Relaxed structures from a DFT study of SiClF2 adsorbed on Ni/Si-terminated NiSi(010) (axes b < a < c)

They can include metastable forms and reference structures, such as a clean host or a free molecule. Learned potentials proposed many of the starting structures, and made any amorphous part.

A slab (ClF2Ni40Si41), relaxed in rev-vdW-DF2 with the first 32 atoms held:
84
Lattice="11.2008 0 0 -5.6004 10.3126 0 0 0 22.5" pbc="T T F"
Ni 1.742 0.04 6
Ni 7.342 0.04 6
Si -0.473 0.931 6
Si 5.128 0.931 6
Ni 1.058 2.618 6
Ni 6.659 2.618 6
Si 3.273 3.509 6
Si 8.873 3.509 6
Ni 1.742 5.196 6
Ni 7.343 5.196 6
Si -0.473 6.087 6
Si 5.128 6.087 6
Ni 1.058 7.774 6
Ni 6.659 7.774 6
Si -2.328 8.666 6
Si 3.273 8.666 6
Si 2.328 1.647 7.682
Si 7.928 1.647 7.682
Ni -1.058 2.538 7.682
Ni 4.542 2.538 7.682
Si 0.473 4.225 7.682
Si 6.073 4.225 7.682
Ni -1.742 5.117 7.682
Ni 3.858 5.117 7.682
Si -3.273 6.803 7.682
Si 2.328 6.803 7.682
Ni -1.058 7.695 7.682
Ni 4.542 7.695 7.682
Si 0.473 9.382 7.682
Si 6.073 9.382 7.682
Ni -1.742 10.273 7.682
Ni 3.858 10.273 7.682
Ni 1.764 0.043 9.341
Ni 7.34 0.051 9.341
Si -0.45 0.939 9.333
Si 5.139 0.941 9.344
Si 3.256 3.512 9.345
Si 5.17 6.089 9.329
Si 3.253 8.683 9.323
Ni 1.056 2.634 9.362
Ni 6.66 2.639 9.366
Si 8.868 3.527 9.352
Ni 1.726 5.206 9.388
Ni 7.358 5.209 9.356
Si -0.489 6.1 9.362
Ni 1.042 7.784 9.361
Ni 6.678 7.785 9.364
Si -2.317 8.643 9.377
Si 2.347 1.637 11.031
Si 7.922 1.607 11.024
Ni -1.079 2.534 11.01
Ni 4.535 2.544 11.012
Ni 3.889 5.128 10.97
Si 2.38 6.834 11.002
Ni 4.546 7.72 10.951
Si 0.452 9.364 11.033
Si 6.072 9.407 11.011
Ni -1.729 10.272 11.015
Ni 3.887 10.281 10.996
Si 0.435 4.227 11.063
Si 6.076 4.251 11.074
Ni -1.736 5.122 11.065
Si -3.301 6.762 11.094
Ni -1.096 7.676 11.119
Ni 1.797 5.251 12.495
Ni 7.35 0.038 12.566
Ni 1.721 0.091 12.584
Ni 1.07 2.65 12.559
Ni 6.625 2.612 12.554
Si 3.205 3.493 12.638
Si 8.716 3.458 12.574
Si 5.116 6.117 12.647
Ni 1.133 7.824 12.555
Ni 6.604 7.847 12.562
Si -0.412 0.919 12.664
Si 5.197 0.87 12.669
Ni 7.266 5.237 12.721
Si -0.345 6.088 12.709
Si 3.273 8.646 12.675
Si -2.439 8.684 12.675
Si -1.142 5.671 14.868
Cl 7.967 5.837 15.119
F -0.79 4.199 15.395
F -0.537 6.678 15.953

A slab (ClF2Ni40Si41), relaxed in rev-vdW-DF2 with the first 32 atoms held:
84
Lattice="11.2008 0 0 -5.6004 10.3126 0 0 0 22.5" pbc="T T F"
Ni 1.742 0.04 6
Ni 7.342 0.04 6
Si -0.473 0.931 6
Si 5.128 0.931 6
Ni 1.058 2.618 6
Ni 6.659 2.618 6
Si 3.273 3.509 6
Si 8.873 3.509 6
Ni 1.742 5.196 6
Ni 7.343 5.196 6
Si -0.473 6.087 6
Si 5.128 6.087 6
Ni 1.058 7.774 6
Ni 6.659 7.774 6
Si -2.328 8.666 6
Si 3.273 8.666 6
Si 2.328 1.647 7.682
Si 7.928 1.647 7.682
Ni -1.058 2.538 7.682
Ni 4.542 2.538 7.682
Si 0.473 4.225 7.682
Si 6.073 4.225 7.682
Ni -1.742 5.117 7.682
Ni 3.858 5.117 7.682
Si -3.273 6.803 7.682
Si 2.328 6.803 7.682
Ni -1.058 7.695 7.682
Ni 4.542 7.695 7.682
Si 0.473 9.382 7.682
Si 6.073 9.382 7.682
Ni -1.742 10.273 7.682
Ni 3.858 10.273 7.682
Ni 7.365 0.043 9.341
Ni 1.739 0.051 9.342
Si -0.461 0.941 9.344
Si 5.15 0.939 9.334
Si 8.856 3.512 9.345
Si -0.43 6.088 9.329
Si -2.348 8.684 9.323
Ni 1.06 2.639 9.367
Ni 6.657 2.634 9.362
Si 3.267 3.526 9.352
Ni 1.757 5.209 9.357
Ni 7.326 5.206 9.388
Si 5.111 6.1 9.362
Ni 1.077 7.785 9.364
Ni 6.643 7.784 9.361
Si 3.283 8.644 9.377
Si 2.322 1.607 11.025
Si 7.947 1.636 11.031
Ni -1.065 2.544 11.012
Ni 4.522 2.534 11.01
Ni -1.712 5.128 10.97
Si -3.22 6.834 11.002
Ni -1.054 7.721 10.95
Si 0.473 9.407 11.011
Si 6.053 9.364 11.033
Ni -1.713 10.281 10.997
Ni 3.871 10.272 11.015
Si 6.035 4.226 11.063
Si 0.476 4.252 11.075
Ni 3.864 5.122 11.065
Si 2.299 6.762 11.095
Ni 4.504 7.676 11.118
Ni 7.397 5.251 12.496
Ni 1.75 0.038 12.567
Ni 7.322 0.091 12.585
Ni 1.025 2.613 12.555
Ni 6.67 2.65 12.559
Si 3.115 3.459 12.575
Si 8.804 3.493 12.638
Si -0.486 6.119 12.648
Ni 1.005 7.847 12.562
Ni 6.733 7.823 12.555
Si -0.404 0.87 12.669
Si 5.189 0.919 12.665
Ni 1.665 5.239 12.723
Si 5.254 6.088 12.707
Si -2.327 8.645 12.675
Si 3.163 8.684 12.676
Si 4.457 5.684 14.87
Cl 2.364 5.836 15.118
F 4.819 4.22 15.414
F 5.055 6.708 15.943

A slab (ClF2Ni40Si41), relaxed in rev-vdW-DF2 with the first 32 atoms held:
84
Lattice="11.2008 0 0 -5.6004 10.3126 0 0 0 22.5" pbc="T T F"
Ni 1.742 0.04 6
Ni 7.342 0.04 6
Si -0.473 0.931 6
Si 5.128 0.931 6
Ni 1.058 2.618 6
Ni 6.659 2.618 6
Si 3.273 3.509 6
Si 8.873 3.509 6
Ni 1.742 5.196 6
Ni 7.343 5.196 6
Si -0.473 6.087 6
Si 5.128 6.087 6
Ni 1.058 7.774 6
Ni 6.659 7.774 6
Si -2.328 8.666 6
Si 3.273 8.666 6
Si 2.328 1.647 7.682
Si 7.928 1.647 7.682
Ni -1.058 2.538 7.682
Ni 4.542 2.538 7.682
Si 0.473 4.225 7.682
Si 6.073 4.225 7.682
Ni -1.742 5.117 7.682
Ni 3.858 5.117 7.682
Si -3.273 6.803 7.682
Si 2.328 6.803 7.682
Ni -1.058 7.695 7.682
Ni 4.542 7.695 7.682
Si 0.473 9.382 7.682
Si 6.073 9.382 7.682
Ni -1.742 10.273 7.682
Ni 3.858 10.273 7.682
Ni 1.743 0.05 9.34
Ni 7.361 0.045 9.342
Si -0.462 0.935 9.342
Si 5.147 0.944 9.34
Si 8.854 3.514 9.348
Si -0.442 6.096 9.334
Si -2.34 8.679 9.332
Ni 1.058 2.63 9.354
Ni 6.654 2.635 9.367
Si 3.273 3.521 9.361
Ni 1.756 5.207 9.367
Ni 7.325 5.206 9.395
Si 5.116 6.1 9.362
Ni 1.073 7.789 9.354
Ni 6.647 7.785 9.36
Si 3.284 8.654 9.371
Si 2.321 1.612 11.027
Si 7.939 1.627 11.035
Ni -1.077 2.528 11.009
Ni 4.517 2.532 11.041
Si 0.445 4.221 11.03
Ni -1.717 5.13 10.987
Si -3.224 6.84 11.011
Ni -1.054 7.719 10.98
Si 0.481 9.395 11.021
Si 6.062 9.375 11.032
Ni -1.714 10.28 10.995
Ni 3.875 10.271 11.018
Si 6.027 4.227 11.073
Ni 3.868 5.132 11.065
Si 2.325 6.808 11.066
Ni 4.518 7.69 11.103
Ni 7.384 5.257 12.495
Ni 1.747 0.05 12.576
Ni 7.333 0.079 12.593
Ni 1.02 2.623 12.554
Ni 6.669 2.643 12.564
Si 3.11 3.478 12.589
Si 8.795 3.496 12.631
Ni 1.689 5.231 12.576
Si -0.429 6.096 12.645
Ni 1.035 7.838 12.582
Ni 6.731 7.837 12.561
Si -0.407 0.876 12.68
Si 5.198 0.899 12.663
Si 5.239 6.107 12.719
Si -2.331 8.662 12.684
Si 3.187 8.671 12.702
Si 4.489 5.771 14.912
F 2.928 6.045 15.183
Cl 4.855 3.843 15.572
F 5.266 6.747 15.915

A slab (ClF2Ni40Si41), relaxed in rev-vdW-DF2 with the first 32 atoms held:
84
Lattice="11.2008 0 0 -5.6004 10.3126 0 0 0 22.5" pbc="T T F"
Ni 1.742 0.04 6
Ni 7.342 0.04 6
Si -0.473 0.931 6
Si 5.128 0.931 6
Ni 1.058 2.618 6
Ni 6.659 2.618 6
Si 3.273 3.509 6
Si 8.873 3.509 6
Ni 1.742 5.196 6
Ni 7.343 5.196 6
Si -0.473 6.087 6
Si 5.128 6.087 6
Ni 1.058 7.774 6
Ni 6.659 7.774 6
Si -2.328 8.666 6
Si 3.273 8.666 6
Si 2.328 1.647 7.682
Si 7.928 1.647 7.682
Ni -1.058 2.538 7.682
Ni 4.542 2.538 7.682
Si 0.473 4.225 7.682
Si 6.073 4.225 7.682
Ni -1.742 5.117 7.682
Ni 3.858 5.117 7.682
Si -3.273 6.803 7.682
Si 2.328 6.803 7.682
Ni -1.058 7.695 7.682
Ni 4.542 7.695 7.682
Si 0.473 9.382 7.682
Si 6.073 9.382 7.682
Ni -1.742 10.273 7.682
Ni 3.858 10.273 7.682
Si -0.447 0.935 9.336
Ni 1.07 2.631 9.348
Si 8.846 3.516 9.33
Ni 1.765 5.2 9.344
Si -0.442 6.1 9.324
Ni 6.651 7.783 9.346
Si -2.337 8.675 9.349
Ni 1.751 0.051 9.363
Ni 7.328 0.061 9.404
Si 5.121 0.95 9.355
Ni 6.646 2.632 9.35
Si 3.288 3.501 9.373
Ni 7.336 5.203 9.364
Si 5.138 6.079 9.351
Ni 1.06 7.79 9.361
Si 3.257 8.677 9.35
Ni -1.061 2.56 10.965
Si 0.47 4.237 11.011
Ni -1.718 5.137 10.961
Ni 3.891 5.109 11.046
Si -3.268 6.807 11.023
Si 2.342 6.772 11.037
Ni -1.086 7.686 11.015
Ni 4.528 7.683 11.009
Si 0.425 9.366 11.048
Si 6.047 9.371 11.026
Ni -1.74 10.284 11.038
Ni 3.875 10.296 11.001
Si 2.312 1.648 11.061
Si 7.947 1.712 11.058
Ni 4.521 2.535 11.102
Si 6.103 4.163 11.087
Ni 7.37 0.077 12.481
Ni 1.706 0.063 12.566
Si -0.412 0.918 12.639
Si 5.235 0.925 12.647
Ni 1.008 2.677 12.581
Ni 1.702 5.232 12.588
Ni 7.396 5.233 12.566
Si 5.245 6.059 12.646
Ni 1.047 7.787 12.554
Ni 6.655 7.806 12.569
Si -2.427 8.646 12.65
Si 3.178 8.639 12.62
Ni 6.786 2.683 12.729
Si 3.147 3.508 12.673
Si 8.938 3.546 12.678
Si -0.438 6.051 12.67
Si 4.857 1.126 14.923
Cl 6.077 2.83 15.25
F 3.426 1.475 15.545
F -0.145 10.284 15.849

A slab (ClF2Ni40Si41), relaxed in rev-vdW-DF2 with the first 32 atoms held:
84
Lattice="11.2008 0 0 -5.6004 10.3126 0 0 0 22.5" pbc="T T F"
Ni 1.742 0.04 6
Ni 7.342 0.04 6
Si -0.473 0.931 6
Si 5.128 0.931 6
Ni 1.058 2.618 6
Ni 6.659 2.618 6
Si 3.273 3.509 6
Si 8.873 3.509 6
Ni 1.742 5.196 6
Ni 7.343 5.196 6
Si -0.473 6.087 6
Si 5.128 6.087 6
Ni 1.058 7.774 6
Ni 6.659 7.774 6
Si -2.328 8.666 6
Si 3.273 8.666 6
Si 2.328 1.647 7.682
Si 7.928 1.647 7.682
Ni -1.058 2.538 7.682
Ni 4.542 2.538 7.682
Si 0.473 4.225 7.682
Si 6.073 4.225 7.682
Ni -1.742 5.117 7.682
Ni 3.858 5.117 7.682
Si -3.273 6.803 7.682
Si 2.328 6.803 7.682
Ni -1.058 7.695 7.682
Ni 4.542 7.695 7.682
Si 0.473 9.382 7.682
Si 6.073 9.382 7.682
Ni -1.742 10.273 7.682
Ni 3.858 10.273 7.682
Ni 7.36 0.044 9.347
Si -0.46 0.921 9.348
Si 5.143 0.943 9.337
Si 8.847 3.522 9.337
Si -0.44 6.091 9.327
Ni 6.638 7.785 9.341
Si -2.354 8.681 9.328
Ni 1.737 0.05 9.364
Ni 1.057 2.627 9.354
Ni 6.651 2.632 9.353
Si 3.272 3.526 9.361
Ni 1.758 5.206 9.361
Ni 7.321 5.217 9.399
Si 5.107 6.1 9.371
Ni 1.079 7.787 9.354
Si 3.288 8.658 9.372
Ni -1.047 7.715 10.944
Si 7.939 1.631 11.03
Ni -1.077 2.533 10.984
Ni 4.511 2.54 11.033
Si 0.441 4.222 11.019
Ni -1.723 5.138 10.982
Si -3.232 6.865 11.021
Si 0.468 9.405 11.016
Ni -1.723 10.299 10.999
Ni 3.879 10.268 11.039
Si 2.315 1.631 11.051
Si 6.045 4.198 11.05
Ni 3.88 5.133 11.1
Si 2.312 6.788 11.071
Ni 4.516 7.687 11.117
Si 6.091 9.331 11.068
Ni 7.393 5.237 12.48
Ni 1.755 0.046 12.599
Ni 7.298 0.099 12.59
Si -0.387 0.911 12.638
Ni 6.677 2.646 12.572
Ni 1.02 2.65 12.569
Si 3.133 3.484 12.642
Si 8.812 3.488 12.63
Ni 1.675 5.218 12.576
Ni 0.99 7.825 12.571
Si -2.299 8.667 12.629
Si 3.107 8.679 12.647
Si 5.173 0.93 12.683
Si -0.443 6.069 12.651
Si 5.3 6.106 12.68
Ni 6.771 7.821 12.733
Cl 4.511 5.997 14.816
Si 6.093 7.847 14.806
F 5.088 8.909 15.474
F 6.993 7.356 16.037
